Relaxed crystal structures

CuAlI4 (P-43m), relaxed in r2SCAN+rVV10:
{"group": "P-43m", "cell": {"a": 5.964}, "sites": [["Al", "1a", 0, 0, 0], ["Cu", "1b", 0.5, 0.5, 0.5], ["I", "4e", 0.2474, 0.2474, 0.2474]]}

AuAlI4Br2 (I4/mcm), relaxed in r2SCAN+rVV10:
{"group": "I4/mcm", "cell": {"a": 12.432, "c": 6.711}, "sites": [["Al", "4b", 0, 0.5, 0.25], ["Au", "4c", 0, 0, 0], ["Br", "8h", 0.098, 0.598, 0], ["I", "16k", 0.108, 0.1907, 0]]}

AlI2Br (C2/m), relaxed in r2SCAN+rVV10:
{"group": "C2/m", "cell": {"a": 5.999, "b": 17.538, "c": 5.995, "beta": 88.03}, "sites": [["Al", "4g", 0, 0.0944, 0], ["Br", "4i", 0.2076, 0, 0.2063], ["I", "8j", 0.2595, 0.1621, 0.7398]]}

AlGeI4Br2 (I-42m), relaxed in r2SCAN+rVV10:
{"group": "I-42m", "cell": {"a": 10.31, "c": 17.664}, "sites": [["Al", "4e", 0, 0, 0.0716], ["Ge", "4d", 0, 0.5, 0.25], ["Br", "8i", 0.133, 0.133, 0.1356], ["I", "16j", 0.1952, 0.5236, 0.166]]}

AlSbI6 (R-3), relaxed in r2SCAN+rVV10:
{"group": "R-3", "cell": {"a": 7.165, "c": 19.645}, "sites": [["Al", "3a", 0, 0, 0], ["Sb", "3b", 0, 0, 0.5], ["I", "18f", 0.3264, 0.3112, 0.0794]]}

AlI2Br (C2/m), relaxed in r2SCAN+D4:
{"group": "C2/m", "cell": {"a": 6.085, "b": 17.74, "c": 6.079, "beta": 87.33}, "sites": [["Al", "4g", 0, 0.0936, 0], ["Br", "4i", 0.2033, 0, 0.2017], ["I", "8j", 0.2566, 0.1609, 0.742]]}
